Orthorhombic Ti5P6 from first principles

This crystal was derived from Ti5B6 (Cmmm; itself a constructed crystal) by replacing B by P.

How was it computed?
We optimised the atoms and lattice with plane-wave r2SCAN in VASP, keeping the symmetry. For comparison we relaxed it with PBEsol (VASP) and the machine-learned potential MACE-MPA-0.

Computing times, on virtual CPUs of a shared Intel Xeon server
Method | k-points | One run
r2SCAN (VASP) | 9×8×9 | 3.2 min on 8 CPUs
PBEsol (VASP) | 9×8×9 | 3 min on 4 CPUs
MACE-MPA-0 | n/a | under 1 s on 1 CPU
One run is the wall time to compute the 11-atom cell from scratch, at fixed geometry with those k-points, plus any analysis of its bands, orbitals and charges, which differs between methods.

An atom moved by 1.2 Å as the cell relaxed, so its bonds may not be those that it was built with. The cell's proportions changed by 25% as it relaxed. A machine-learned potential finds that this structure, once disturbed, distorts and gains at least 98 meV per atom. The formation energy's elemental references include orthorhombic P. The density of states is a broadened average over interpolated bands, and can be 20% or more from the value at the Fermi level itself.

Where are the atoms?
The crystal is orthorhombic (Cmmm). Its primitive cell in fractional coordinates:
a, b, c = 3.41, 3.413, 15.085 Å; α, β, γ = 90°, 83.51°, 90°
P 0.2991 0 0.4018
P 0.7009 0 0.5982
P 0.1205 0.5 0.759
P 0.8795 0.5 0.241
P 0.463 0.5 0.0741
P 0.537 0.5 0.9259
Ti 0 0 0
Ti 0.4019 0 0.1962
Ti 0.5981 0 0.8038
Ti 0.2004 0.5 0.5992
Ti 0.7996 0.5 0.4008

What does the calculation predict?
Method | Formation energy (eV/atom) | Volume per atom (Å³) | Density of states within 0.4 eV of E_F (states/eV per atom)
r2SCAN | −0.896 | 15.86 | 0.54
PBEsol | −0.895 | 15.08 | 0.57
MACE-MPA-0 | −0.869 | 15.45 | n/a

It has no band gap in r2SCAN, and the states at the Fermi level are mainly Ti d.

What is known of its stability?
At 0 K, MACE-MPA-0 finds it unstable against strain.